Relaxed structures from a DFT study of the coincidence interface of Pnma NiSi(010) with two sheets of graphene

They can include metastable forms and reference structures, such as a clean host or a free molecule. Learned potentials proposed many of the starting structures, and made any amorphous part.

A slab (C84Ni41Si41), relaxed in r2SCAN+rVV10 with the first 42 atoms held:
166
Lattice="5.0979 5.5565 0 -10.1958 11.1131 0 0 0 24.2858" pbc="T T F"
C 0 0 18.298
C 1.699 1.852 18.298
C -0.728 2.381 18.298
C 0.647 2.822 18.298
C -1.78 3.352 18.298
C 3.399 3.704 18.298
C 0.971 4.234 18.298
C 2.347 4.675 18.298
C -1.457 4.763 18.298
C -0.081 5.204 18.298
C -3.884 5.292 18.298
C -2.508 5.733 18.298
C 2.67 6.086 18.298
C -4.936 6.262 18.298
C 4.046 6.527 18.298
C 0.243 6.615 18.298
C -2.185 7.144 18.298
C 1.618 7.056 18.298
C -0.809 7.585 18.298
C -4.612 7.673 18.298
C -3.237 8.114 18.298
C -7.04 8.203 18.298
C 1.942 8.467 18.298
C -5.664 8.644 18.298
C -0.486 8.996 18.298
C -8.092 9.173 18.298
C 0.89 9.437 18.298
C -2.913 9.526 18.298
C -1.537 9.967 18.298
C -5.341 10.055 18.298
C -3.965 10.496 18.298
C -7.768 10.584 18.298
C -6.393 11.025 18.298
C -1.214 11.378 18.298
C -8.82 11.554 18.298
C -3.641 11.907 18.298
C -2.266 12.348 18.298
C -6.069 12.436 18.298
C -4.693 12.877 18.298
C -7.121 13.406 18.298
C -4.37 14.288 18.298
C -5.422 15.258 18.298
Si -1.55 1.874 4.717
Si 1.022 3.85 4.672
Si -6.638 7.348 4.662
Si -1.533 7.375 4.717
Si -4.102 9.383 4.677
Si 1.05 9.368 4.685
Ni -7.471 10.848 4.742
Si -6.639 12.958 4.654
Si -4.114 14.973 4.686
Ni 0.179 0.42 4.781
Ni -2.336 5.258 4.814
Ni 2.744 5.309 4.773
Ni -4.896 5.928 4.752
Ni 0.214 5.965 4.777
Ni -2.369 10.808 4.771
Ni -4.921 11.506 4.751
Ni 0.104 2.533 6.313
Ni 2.637 3.17 6.295
Si -0.753 4.698 6.334
Si 4.285 4.7 6.312
Si -3.37 6.544 6.299
Si 1.764 6.546 6.334
Ni -5.048 8.054 6.283
Ni 0.099 8.066 6.303
Ni -7.574 8.708 6.255
Ni -2.479 8.715 6.301
Si -5.916 10.233 6.271
Si -0.797 10.235 6.288
Si -8.432 12.114 6.289
Si -3.369 12.092 6.287
Ni -5.03 13.628 6.3
Ni -2.446 3.173 6.372
Si -1.493 7.458 7.94
Si -4.116 9.314 7.949
Si -4.022 14.887 7.926
Ni 0.178 0.417 7.973
Si -1.468 1.927 8.001
Si 1.098 3.754 8.006
Ni -2.372 5.28 7.959
Ni 2.733 5.291 8.026
Ni -4.959 5.962 7.966
Ni 0.194 5.97 8.025
Si -6.664 7.462 7.98
Si 0.998 9.346 7.98
Ni -7.465 10.824 7.963
Ni -2.408 10.823 7.956
Ni -4.967 11.498 7.962
Si -6.625 13.054 8.004
Ni -2.487 8.739 9.527
Ni -5.003 13.659 9.531
Ni -2.462 3.22 9.574
Si -3.336 6.56 9.594
Ni -5.056 8.05 9.634
Si -8.423 12.103 9.56
Si -5.872 15.806 9.646
Ni 0.128 2.564 9.688
Si -0.77 4.703 9.667
Si 1.743 6.636 9.656
Ni 0.034 8.125 9.675
Ni -7.6 8.68 9.697
Si -5.927 10.203 9.663
Si -0.822 10.291 9.67
Si -3.483 11.962 9.652
Ni 2.67 3.118 9.813
Ni 0.204 0.526 11.212
Ni -2.351 5.275 11.156
Ni 2.813 5.407 11.151
Ni -4.834 6.01 11.196
Ni 0.13 6.096 11.174
Ni -2.438 10.759 11.205
Ni -7.467 10.937 11.22
Si -1.59 1.98 11.281
Si 1.036 4.074 11.34
Si -6.595 7.312 11.299
Si -1.712 7.462 11.335
Si 1.022 9.407 11.263
Si -4.155 15.097 11.271
Ni -4.87 10.952 11.418
Si -3.833 8.878 11.467
Si -6.058 12.876 11.502
Ni -3.683 13.031 11.672
Si -8.363 13.089 11.927
C 0.449 1.347 14.95
C -0.603 2.319 14.929
C -0.277 3.729 14.92
C 1.097 4.172 14.938
C -2.705 4.258 14.898
C -1.331 4.7 14.903
C 3.849 5.052 14.934
C -3.758 5.23 14.9
C 1.422 5.581 14.919
C 2.795 6.023 14.922
C -1.006 6.11 14.9
C -3.433 6.639 14.905
C 0.368 6.552 14.899
C -2.059 7.081 14.903
C -5.86 7.168 14.908
C 3.12 7.433 14.914
C -4.486 7.61 14.909
C 0.694 7.963 14.894
C -6.914 8.139 14.913
C 2.068 8.405 14.9
C -1.734 8.492 14.902
C -0.36 8.934 14.896
C -4.161 9.02 14.913
C -6.589 9.549 14.92
C -2.787 9.463 14.911
C -5.215 9.992 14.921
C -9.018 10.079 14.939
C -0.034 10.344 14.899
C -7.643 10.52 14.936
C -2.462 10.873 14.907
C -10.071 11.05 14.941
C -1.088 11.315 14.903
C -4.89 11.401 14.93
C -3.516 11.843 14.915
C -3.191 13.254 14.916
C -4.245 14.226 14.937
C 2.15 3.202 14.961
C -7.316 11.93 14.96
C -5.943 12.372 14.953
C -8.371 12.902 14.963
C -5.619 13.783 14.951
C -6.672 14.755 14.951

A slab (C84Ni41Si41), relaxed in r2SCAN+rVV10 with the first 42 atoms held:
166
Lattice="5.0979 5.5565 0 -10.1958 11.1131 0 0 0 24.2858" pbc="T T F"
C 0 0 18.298
C 0.324 1.411 18.298
C 1.699 1.852 18.298
C -0.728 2.381 18.298
C 2.023 3.263 18.298
C 3.399 3.704 18.298
C -0.405 3.793 18.298
C 0.971 4.234 18.298
C -2.832 4.322 18.298
C -1.457 4.763 18.298
C 3.722 5.116 18.298
C -3.884 5.292 18.298
C 1.295 5.645 18.298
C 2.67 6.086 18.298
C -1.133 6.174 18.298
C 0.243 6.615 18.298
C -3.56 6.703 18.298
C -2.185 7.144 18.298
C -5.988 7.232 18.298
C 2.994 7.497 18.298
C -4.612 7.673 18.298
C 0.566 8.026 18.298
C -7.04 8.203 18.298
C 1.942 8.467 18.298
C -1.861 8.555 18.298
C -0.486 8.996 18.298
C -4.289 9.085 18.298
C -2.913 9.526 18.298
C -6.716 9.614 18.298
C -9.144 10.143 18.298
C -5.341 10.055 18.298
C -0.162 10.408 18.298
C -7.768 10.584 18.298
C -2.589 10.937 18.298
C -1.214 11.378 18.298
C -5.017 11.466 18.298
C -3.641 11.907 18.298
C -7.445 11.995 18.298
C -6.069 12.436 18.298
C -3.318 13.318 18.298
C -5.745 13.847 18.298
C -4.37 14.288 18.298
Si 1.108 3.066 4.728
Si -1.469 5.083 4.688
Si 3.685 5.066 4.696
Si 1.094 8.604 4.673
Si -4.005 8.658 4.666
Si -6.531 10.653 4.68
Si -1.476 10.666 4.698
Si -4.006 14.236 4.727
Ni 0.301 0.952 4.826
Ni -4.833 6.545 4.754
Ni 0.265 6.507 4.783
Ni -2.286 7.205 4.764
Ni 2.835 7.181 4.763
Ni -4.811 12.114 4.783
Ni -7.341 12.769 4.787
Ni -2.278 12.784 4.793
Si -0.735 2.241 6.307
Ni -2.412 3.751 6.293
Ni 2.737 3.76 6.31
Ni 0.157 4.411 6.307
Si -3.28 5.932 6.285
Si 1.838 5.929 6.297
Si -5.792 7.809 6.304
Si -0.733 7.789 6.3
Ni -7.453 9.34 6.324
Ni -2.394 9.325 6.315
Ni -4.92 9.979 6.311
Ni 0.16 9.961 6.269
Si -8.309 11.503 6.342
Si -3.272 11.51 6.325
Si -5.793 13.352 6.343
Ni -4.906 15.536 6.379
Si 1.142 3.153 7.946
Si -1.384 10.584 7.94
Ni 0.265 0.975 7.962
Si -1.478 5.009 7.959
Si 3.634 5.042 7.985
Ni -4.827 6.52 7.979
Ni 0.229 6.517 7.967
Ni -2.329 7.194 7.977
Ni 2.775 7.213 7.975
Si -3.987 8.75 8.02
Si 1.071 8.714 7.992
Si -6.461 10.564 8.017
Ni -4.825 12.1 8.038
Ni -7.364 12.779 8.031
Ni -2.281 12.783 7.987
Si -3.927 14.292 8.01
Ni 0.15 4.431 9.537
Ni -2.364 9.356 9.545
Si -0.698 2.249 9.603
Ni -2.417 3.74 9.642
Si -5.786 7.802 9.574
Ni -4.922 15.588 9.577
Ni 2.67 3.819 9.677
Si -3.286 5.895 9.68
Si 1.815 5.982 9.679
Si -0.842 7.66 9.664
Ni -7.431 9.377 9.701
Ni 0.137 9.933 9.709
Si -8.33 11.517 9.676
Si -3.235 11.505 9.661
Si -5.815 13.447 9.664
Ni -4.888 9.931 9.826
Ni 0.286 0.967 11.17
Ni 0.201 6.454 11.215
Ni -4.828 6.638 11.234
Ni 2.901 7.251 11.205
Ni -4.748 12.222 11.163
Ni -7.43 12.912 11.183
Ni -2.259 12.896 11.227
Si 0.92 3.157 11.346
Si 3.662 5.091 11.273
Si 1.145 8.564 11.311
Si -1.516 10.797 11.282
Si -4.055 14.353 11.293
Ni -2.232 6.663 11.427
Si -6.526 10.89 11.352
Si -1.206 4.586 11.471
Si -3.425 8.582 11.513
Ni -1.039 8.732 11.685
Si -5.731 8.793 11.94
C -0.073 0.124 14.9
C 1.626 1.976 14.904
C -0.801 2.505 14.909
C 0.573 2.947 14.906
C -1.854 3.476 14.914
C 3.325 3.828 14.897
C 0.898 4.357 14.906
C 2.272 4.8 14.898
C -1.529 4.886 14.919
C -0.155 5.328 14.914
C -3.957 5.415 14.927
C -2.583 5.857 14.927
C 2.597 6.21 14.901
C -5.011 6.386 14.943
C 0.17 6.738 14.913
C 3.971 6.652 14.901
C 1.544 7.181 14.908
C -2.258 7.267 14.938
C -0.884 7.709 14.921
C 1.869 8.591 14.913
C -0.559 9.12 14.923
C -8.167 9.297 14.931
C 0.816 9.562 14.919
C -1.614 10.091 14.943
C -7.842 10.708 14.923
C -6.467 11.15 14.94
C -1.288 11.501 14.945
C -8.895 11.679 14.906
C -3.716 12.031 14.939
C -2.342 12.472 14.946
C -6.142 12.56 14.921
C -4.769 13.002 14.926
C -7.196 13.531 14.902
C -4.444 14.412 14.917
C -5.497 15.383 14.903
C -4.685 7.795 14.968
C -3.312 8.238 14.96
C -7.116 8.325 14.955
C -5.739 8.768 14.967
C -2.987 9.649 14.956
C -5.414 10.181 14.964
C -4.04 10.621 14.953

A slab (C84Ni42Si42), relaxed in r2SCAN+rVV10 with the first 42 atoms held:
168
Lattice="5.0979 5.5565 0 -10.1958 11.1131 0 0 0 24.2858" pbc="T T F"
C 0 0 18.298
C 1.699 1.852 18.298
C -0.728 2.381 18.298
C 0.647 2.822 18.298
C -1.78 3.352 18.298
C 3.399 3.704 18.298
C 0.971 4.234 18.298
C 2.347 4.675 18.298
C -1.457 4.763 18.298
C -0.081 5.204 18.298
C -3.884 5.292 18.298
C -2.508 5.733 18.298
C 2.67 6.086 18.298
C -4.936 6.262 18.298
C 4.046 6.527 18.298
C 0.243 6.615 18.298
C -2.185 7.144 18.298
C 1.618 7.056 18.298
C -0.809 7.585 18.298
C -4.612 7.673 18.298
C -3.237 8.114 18.298
C -7.04 8.203 18.298
C 1.942 8.467 18.298
C -5.664 8.644 18.298
C -0.486 8.996 18.298
C -8.092 9.173 18.298
C 0.89 9.437 18.298
C -2.913 9.526 18.298
C -1.537 9.967 18.298
C -5.341 10.055 18.298
C -3.965 10.496 18.298
C -7.768 10.584 18.298
C -6.393 11.025 18.298
C -1.214 11.378 18.298
C -8.82 11.554 18.298
C -3.641 11.907 18.298
C -2.266 12.348 18.298
C -6.069 12.436 18.298
C -4.693 12.877 18.298
C -7.121 13.406 18.298
C -4.37 14.288 18.298
C -5.422 15.258 18.298
Si -0.651 2.044 4.542
Si -3.084 3.911 4.49
Si 1.993 3.928 4.535
Ni -3.941 6.044 4.546
Si -5.669 7.493 4.472
Si -0.516 7.473 4.516
Si -3.206 9.582 4.498
Si -8.339 9.651 4.544
Si -5.793 13.185 4.527
Ni -1.362 5.366 4.598
Ni 3.691 5.449 4.642
Ni 1.215 6.072 4.629
Ni -1.443 10.97 4.575
Ni -6.593 11.067 4.612
Ni -4.058 11.697 4.582
Ni -9.108 11.748 4.664
Ni -1.522 8.842 6.026
Ni -6.673 8.868 6.027
Si -2.408 6.672 6.072
Ni -4.1 8.191 6.086
Si 0.161 10.346 6.057
Si -5.021 10.386 6.085
Si -2.465 12.262 6.063
Ni -4.119 13.817 6.11
Ni 1.007 2.701 6.227
Ni -1.505 3.317 6.218
Si 0.185 4.849 6.168
Si 2.743 6.676 6.233
Ni 1.068 8.191 6.15
Si -7.533 12.299 6.201
Ni -6.643 14.478 6.239
Si -4.996 16.021 6.236
Ni -4.033 6.081 7.731
Si -5.772 7.599 7.724
Si -3.111 9.483 7.675
Ni -1.446 10.964 7.701
Si -3.113 3.948 7.809
Ni -1.429 5.431 7.778
Si -0.55 7.663 7.764
Si -8.163 9.458 7.785
Ni -6.543 10.991 7.831
Ni -4.034 11.631 7.761
Si -5.682 13.188 7.839
Si -0.574 2.121 7.95
Si 1.973 3.939 7.921
Ni 1.122 6.153 7.865
Ni -9.094 11.701 7.888
Ni 3.642 5.477 8.001
Ni -4.117 8.183 9.144
Si -2.4 6.756 9.285
Ni -1.517 8.924 9.373
Si -4.955 10.287 9.428
Si -2.509 12.099 9.391
Ni -4.069 13.756 9.359
Si 0.062 4.931 9.478
Ni 1.027 8.344 9.472
Si -7.484 12.264 9.499
Si -4.879 15.872 9.484
Ni 1.004 2.707 9.608
Ni -6.64 8.693 9.588
Si -0.002 10.582 9.557
Ni -6.603 14.432 9.558
Ni -1.575 3.388 9.661
Si 2.619 6.776 9.65
Ni 3.735 5.44 11.001
Ni -4 6.414 10.985
Ni -6.453 10.926 11.03
Ni -9.027 11.542 11.045
Ni 0.929 6.107 11.144
Ni -2.238 10.603 11.073
Si 1.978 4.121 11.207
Si -3.322 4.268 11.208
Ni -1.594 5.91 11.225
Si -8.223 9.488 11.226
Si -5.378 13.06 11.169
Si -0.486 1.923 11.307
Si -2.569 8.205 11.345
Si -6.045 7.093 11.38
Si -0.208 8.08 11.396
Ni -4.681 8.938 11.372
Ni -3.155 12.854 11.515
Ni -7.487 13.236 11.609
Si -0.483 4.153 11.922
Si -4.338 11.015 11.956
C 0.245 1.515 14.905
C 0.571 2.924 14.924
C 1.943 3.368 14.902
C -1.86 3.455 14.938
C -0.484 3.897 14.938
C -2.912 4.426 14.942
C 2.269 4.779 14.904
C 3.643 5.22 14.891
C -0.159 5.31 14.947
C 1.216 5.75 14.924
C -2.587 5.836 14.944
C -1.213 6.279 14.948
C -5.014 6.365 14.94
C 3.968 6.63 14.902
C -3.64 6.807 14.942
C 1.54 7.16 14.924
C -6.067 7.336 14.942
C 2.914 7.601 14.918
C -0.887 7.689 14.944
C 0.487 8.131 14.937
C -3.315 8.216 14.949
C -5.742 8.746 14.939
C -1.941 8.659 14.944
C -8.169 9.276 14.915
C 0.812 9.541 14.938
C -6.795 9.718 14.923
C -1.615 10.07 14.942
C -9.223 10.247 14.896
C -0.241 10.512 14.937
C -6.471 11.127 14.919
C -5.098 11.572 14.936
C -8.898 11.656 14.895
C -7.524 12.098 14.896
C -2.343 12.451 14.946
C -4.771 12.982 14.928
C -3.396 13.423 14.931
C -7.198 13.509 14.888
C -5.823 13.952 14.898
C -5.499 15.362 14.89
C -4.368 9.187 14.952
C -4.042 10.598 14.952
C -2.667 11.041 14.954

A slab (C84Ni43Si43), relaxed in r2SCAN+rVV10 with the first 42 atoms held:
170
Lattice="5.0979 5.5565 0 -10.1958 11.1131 0 0 0 24.2858" pbc="T T F"
C 0 0 18.298
C 1.699 1.852 18.298
C -0.728 2.381 18.298
C 0.647 2.822 18.298
C -1.78 3.352 18.298
C 3.399 3.704 18.298
C 0.971 4.234 18.298
C 2.347 4.675 18.298
C -1.457 4.763 18.298
C -0.081 5.204 18.298
C -3.884 5.292 18.298
C -2.508 5.733 18.298
C 2.67 6.086 18.298
C -4.936 6.262 18.298
C 4.046 6.527 18.298
C 0.243 6.615 18.298
C -2.185 7.144 18.298
C 1.618 7.056 18.298
C -0.809 7.585 18.298
C -4.612 7.673 18.298
C -3.237 8.114 18.298
C -7.04 8.203 18.298
C 1.942 8.467 18.298
C -5.664 8.644 18.298
C -0.486 8.996 18.298
C -8.092 9.173 18.298
C 0.89 9.437 18.298
C -2.913 9.526 18.298
C -1.537 9.967 18.298
C -5.341 10.055 18.298
C -3.965 10.496 18.298
C -7.768 10.584 18.298
C -6.393 11.025 18.298
C -1.214 11.378 18.298
C -8.82 11.554 18.298
C -3.641 11.907 18.298
C -2.266 12.348 18.298
C -6.069 12.436 18.298
C -4.693 12.877 18.298
C -7.121 13.406 18.298
C -4.37 14.288 18.298
C -5.422 15.258 18.298
Si 2.019 3.019 4.347
Si 4.574 5.009 4.325
Ni -1.373 1.588 4.41
Si -0.621 5.12 4.363
Ni -1.481 7.221 4.449
Si 1.988 8.588 4.357
Si -3.214 8.694 4.394
Si -5.652 10.591 4.408
Si -0.654 10.741 4.369
Ni -9.004 12.019 4.414
Si -3.181 14.26 4.398
Ni 1.124 6.509 4.457
Ni -4.018 6.595 4.454
Ni -6.532 7.292 4.496
Ni -3.948 12.103 4.499
Ni -6.449 12.722 4.462
Si 0.185 2.204 5.925
Ni -1.518 3.724 5.918
Ni 1.054 4.373 5.906
Si -2.46 5.914 5.947
Si 2.735 5.885 5.917
Si 0.101 7.819 5.93
Ni -1.546 9.364 5.943
Ni 0.987 9.971 5.914
Si -7.485 11.494 6.004
Si -4.923 13.36 6.035
Ni -6.59 14.855 5.987
Si -4.967 7.803 6.068
Ni -6.625 9.343 6.077
Ni -4.071 10.003 6.07
Si -2.399 11.55 6.054
Ni -4.06 15.534 6.077
Si -0.552 4.99 7.542
Ni 1.106 6.512 7.542
Ni -1.429 1.648 7.554
Ni -1.47 7.158 7.608
Si 1.924 8.704 7.592
Si 2.029 3.224 7.67
Si 4.548 5.012 7.712
Ni -3.96 6.511 7.731
Ni -6.542 7.244 7.742
Si -3.096 8.705 7.656
Si -0.518 10.55 7.68
Si -5.67 10.581 7.746
Ni -9.067 12.087 7.659
Ni -3.989 12.115 7.736
Ni -6.544 12.783 7.681
Si -3.114 14.348 7.803
Ni -1.534 3.707 9.086
Si 0.19 2.278 9.229
Ni 0.995 4.489 9.231
Si 2.683 6.078 9.228
Si 0.029 7.698 9.231
Ni -1.56 9.321 9.248
Ni -4.084 9.946 9.336
Si -7.533 11.521 9.329
Si -2.416 11.466 9.328
Si -5.023 13.402 9.299
Si -2.263 5.812 9.368
Si -4.951 7.796 9.358
Ni 1.014 9.759 9.422
Ni 3.573 3.906 9.462
Ni -6.591 9.341 9.475
Ni -4.113 15.566 9.565
Ni -3.952 6.365 10.745
Ni -0.188 6.084 10.814
Ni -1.447 1.951 10.915
Ni -6.483 7.07 10.89
Si -3.09 8.391 10.921
Ni 1.09 1.241 11.029
Ni -4.003 12.306 10.965
Ni -6.569 12.724 10.972
Si -5.421 10.606 11.146
Si -0.158 3.829 11.23
Si -7.945 8.702 11.239
Si -0.444 10.527 11.204
Si 2.176 3.275 11.263
Ni -2.38 4.362 11.333
Ni 2.176 5.507 11.29
Si 1.463 7.856 11.341
Si 4.448 5.408 11.377
Ni -0.809 8.348 11.432
Ni -2.641 10.408 11.422
Si -5.204 14.287 11.73
Si -2.048 6.489 11.973
Si -7.697 10.909 11.957
C 0.369 1.316 14.938
C -0.684 2.286 14.93
C 2.068 3.168 14.938
C -0.359 3.696 14.933
C 1.015 4.139 14.934
C -2.787 4.225 14.928
C -1.412 4.666 14.94
C 3.768 5.02 14.941
C -3.841 5.196 14.923
C 1.34 5.549 14.929
C 2.715 5.991 14.929
C -1.086 6.075 14.942
C 0.288 6.519 14.934
C -3.518 6.606 14.924
C -2.141 7.049 14.93
C -5.942 7.136 14.902
C 3.04 7.4 14.927
C -4.569 7.578 14.909
C 0.612 7.929 14.926
C -6.995 8.107 14.913
C 1.986 8.371 14.925
C -1.815 8.461 14.923
C -0.442 8.901 14.919
C -4.243 8.988 14.906
C -2.868 9.431 14.904
C -6.669 9.516 14.929
C -5.295 9.96 14.916
C -0.117 10.311 14.911
C -7.724 10.489 14.943
C -2.544 10.841 14.895
C -1.169 11.283 14.901
C -4.971 11.371 14.922
C -3.597 11.813 14.908
C -7.398 11.902 14.947
C -6.023 12.342 14.942
C -8.453 12.872 14.945
C -3.272 13.222 14.922
C -5.7 13.752 14.946
C -4.324 14.194 14.945
C -6.753 14.724 14.946
C -5.054 16.575 14.946
C -9.1 10.047 14.953

A slab (C84Ni43Si43), relaxed in r2SCAN+rVV10 with the first 42 atoms held:
170
Lattice="5.0979 5.5565 0 -10.1958 11.1131 0 0 0 24.2858" pbc="T T F"
C 0 0 18.298
C 1.699 1.852 18.298
C -0.728 2.381 18.298
C 0.647 2.822 18.298
C -1.78 3.352 18.298
C 3.399 3.704 18.298
C 0.971 4.234 18.298
C 2.347 4.675 18.298
C -1.457 4.763 18.298
C -0.081 5.204 18.298
C -3.884 5.292 18.298
C -2.508 5.733 18.298
C 2.67 6.086 18.298
C -4.936 6.262 18.298
C 4.046 6.527 18.298
C 0.243 6.615 18.298
C -2.185 7.144 18.298
C 1.618 7.056 18.298
C -0.809 7.585 18.298
C -4.612 7.673 18.298
C -3.237 8.114 18.298
C -7.04 8.203 18.298
C 1.942 8.467 18.298
C -5.664 8.644 18.298
C -0.486 8.996 18.298
C -8.092 9.173 18.298
C 0.89 9.437 18.298
C -2.913 9.526 18.298
C -1.537 9.967 18.298
C -5.341 10.055 18.298
C -3.965 10.496 18.298
C -7.768 10.584 18.298
C -6.393 11.025 18.298
C -1.214 11.378 18.298
C -8.82 11.554 18.298
C -3.641 11.907 18.298
C -2.266 12.348 18.298
C -6.069 12.436 18.298
C -4.693 12.877 18.298
C -7.121 13.406 18.298
C -4.37 14.288 18.298
C -5.422 15.258 18.298
Si 2.045 3.116 4.35
Si 4.601 5.105 4.329
Ni -1.345 1.684 4.414
Si -0.592 5.213 4.366
Si 2.015 8.684 4.359
Si -3.182 8.787 4.395
Si -5.626 10.69 4.41
Si -0.625 10.835 4.37
Ni -8.977 12.115 4.416
Si -3.151 14.355 4.401
Ni 1.153 6.603 4.459
Ni -3.989 6.689 4.456
Ni -1.45 7.314 4.452
Ni -6.503 7.387 4.498
Ni -3.92 12.2 4.501
Ni -6.422 12.82 4.464
Si 0.213 2.299 5.929
Ni -1.49 3.819 5.923
Ni -4.082 4.509 5.917
Ni 1.083 4.469 5.911
Si 2.763 5.981 5.92
Si 0.131 7.913 5.933
Ni -1.517 9.458 5.945
Si -2.431 6.008 5.95
Si -7.457 11.59 6.006
Si -4.896 13.456 6.036
Ni -6.563 14.95 5.99
Si -4.938 7.898 6.069
Ni -6.597 9.439 6.078
Ni -9.13 10.073 6.078
Ni -4.042 10.097 6.068
Si -2.371 11.644 6.055
Si -0.524 5.086 7.546
Ni 1.134 6.606 7.547
Ni -1.401 1.742 7.558
Ni -1.442 7.253 7.61
Si 1.952 8.798 7.596
Si 2.058 3.319 7.673
Si 4.576 5.107 7.715
Ni -3.932 6.606 7.732
Ni -6.513 7.338 7.742
Si -3.068 8.801 7.657
Si -0.489 10.644 7.682
Si -5.64 10.676 7.746
Ni -9.038 12.181 7.662
Ni -3.96 12.209 7.736
Ni -6.515 12.878 7.683
Si -3.085 14.443 7.804
Ni -1.506 3.801 9.089
Si 0.218 2.373 9.231
Ni 1.023 4.583 9.234
Si 2.711 6.171 9.231
Si 0.056 7.79 9.236
Ni -1.532 9.415 9.25
Ni -4.056 10.04 9.34
Si -7.503 11.616 9.331
Si -2.388 11.562 9.329
Si -4.992 13.495 9.3
Si -2.234 5.906 9.371
Si -4.922 7.89 9.359
Ni 1.042 9.853 9.425
Ni 3.603 3.999 9.465
Ni -6.562 9.436 9.474
Ni -9.181 10.104 9.568
Ni -3.924 6.46 10.748
Ni -0.162 6.176 10.82
Ni -1.42 2.045 10.916
Ni -6.454 7.163 10.892
Si -3.06 8.485 10.922
Ni 1.118 1.337 11.032
Ni -3.975 12.402 10.97
Ni -6.54 12.82 10.973
Si -5.394 10.703 11.144
Si -0.13 3.92 11.232
Si -7.913 8.798 11.239
Si -0.415 10.621 11.207
Si 2.205 3.37 11.266
Ni -2.353 4.455 11.336
Ni 2.204 5.601 11.294
Si 1.491 7.947 11.346
Si 4.476 5.503 11.377
Ni -0.78 8.441 11.436
Ni -2.611 10.503 11.422
Si -5.172 14.382 11.729
Si -2.021 6.582 11.978
Si -7.668 11.005 11.959
C 0.398 1.29 14.94
C -0.656 2.26 14.93
C 2.096 3.143 14.938
C -0.331 3.67 14.932
C 1.043 4.113 14.933
C -2.759 4.199 14.925
C -1.384 4.641 14.937
C 3.796 4.994 14.941
C -3.813 5.17 14.922
C 1.369 5.523 14.928
C -1.057 6.049 14.94
C 2.743 5.965 14.929
C 0.316 6.494 14.933
C -3.49 6.58 14.924
C -2.113 7.023 14.928
C -5.914 7.11 14.903
C 3.068 7.375 14.926
C -4.541 7.552 14.91
C 0.64 7.903 14.925
C -6.967 8.081 14.913
C 2.014 8.345 14.924
C -1.787 8.436 14.924
C -0.414 8.876 14.92
C -4.215 8.962 14.906
C -2.84 9.405 14.906
C -6.641 9.49 14.928
C -5.267 9.934 14.915
C -0.089 10.285 14.912
C -7.695 10.462 14.944
C -2.515 10.815 14.897
C -4.942 11.345 14.921
C -1.141 11.257 14.903
C -3.569 11.787 14.909
C -7.37 11.876 14.947
C -5.995 12.316 14.941
C -8.425 12.847 14.946
C -3.244 13.196 14.921
C -5.672 13.726 14.946
C -4.296 14.168 14.945
C -6.725 14.698 14.946
C -5.025 16.55 14.947
C -9.071 10.021 14.953
